Relaxed structures: Fm-3m Co(111) on P6222 TaGe2(0001)

4 cells of Co(111) on 1 of TaGe2(0001), with [1-10] along [11-20]; the film is strained by −0.1% and −0.1% in the plane and +0.1% along its normal. The learned potential PET-MAD placed the film on the substrate, for up to three pairs of terminations. DFT then relaxed up to 6 Å on each side of the interface, with the rest of the substrate held and the rest of the film rigid, and the same atoms of each slab alone.

The interface (Co24Ge12Ta6), relaxed in r2SCAN+rVV10:
42
Lattice="4.9481 0 0 -2.474 4.2852 0 0 0 38.4" pbc="T T F"
Ge 3.684 0.716 7.433
Ge -1.198 3.585 7.431
Ta 1.244 2.143 7.686
Ge 1.22 0.669 9.769
Ta -1.236 2.143 9.771
Ge 1.258 3.618 9.769
Ta 2.474 0 11.999
Ge 0 1.402 11.999
Ge 2.474 2.883 11.999
Ge 3.724 0.702 14.228
Ta 1.236 2.142 14.23
Ge -1.261 3.591 14.244
Ge 1.17 0.706 16.482
Ta 3.706 2.132 16.474
Ge 1.25 3.598 16.462
Ta 2.464 0.015 18.651
Ge 2.45 2.864 18.7
Ge -0.048 1.458 18.873
Co 1.203 0.699 20.921
Co 3.672 0.71 20.946
Co -0.039 2.858 20.936
Co 2.436 2.846 21.007
Co 2.43 0 22.905
Co 4.909 0.002 22.937
Co 1.19 2.138 22.937
Co 3.672 2.142 22.938
Co 1.192 3.573 24.949
Co -0.043 1.43 24.961
Co 2.431 1.427 24.951
Co -1.278 3.574 24.952
Co 1.191 0.718 26.97
Co 3.665 0.718 26.97
Co -0.046 2.86 26.97
Co 2.428 2.86 26.97
Co 2.428 0.003 28.994
Co 4.902 0.003 28.994
Co 1.191 2.146 28.994
Co 3.665 2.146 28.994
Co -0.046 1.432 31.019
Co 2.428 1.432 31.019
Co -1.283 3.574 31.019
Co 1.191 3.574 31.019

The strained slab of Fm-3m Co(111) alone (Co24), relaxed in r2SCAN+rVV10:
24
Lattice="4.9481 0 0 -2.474 4.2852 0 0 0 24" pbc="T T F"
Co 1.185 0.722 7.006
Co 3.66 0.722 7.006
Co -0.052 2.864 7.006
Co 2.422 2.864 7.006
Co 2.427 0.005 8.953
Co 4.901 0.005 8.953
Co 1.19 2.148 8.953
Co 3.664 2.148 8.953
Co -0.042 1.43 10.994
Co 2.432 1.43 10.994
Co -1.279 3.573 10.994
Co 1.195 3.573 10.994
Co 1.196 0.716 13.012
Co 3.67 0.716 13.012
Co -0.042 2.859 13.012
Co 2.432 2.859 13.012
Co 2.433 0.002 15.036
Co 4.907 0.002 15.036
Co 1.196 2.144 15.036
Co 3.67 2.144 15.036
Co -0.042 1.43 17.061
Co 2.433 1.43 17.061
Co -1.279 3.573 17.061
Co 1.196 3.573 17.061
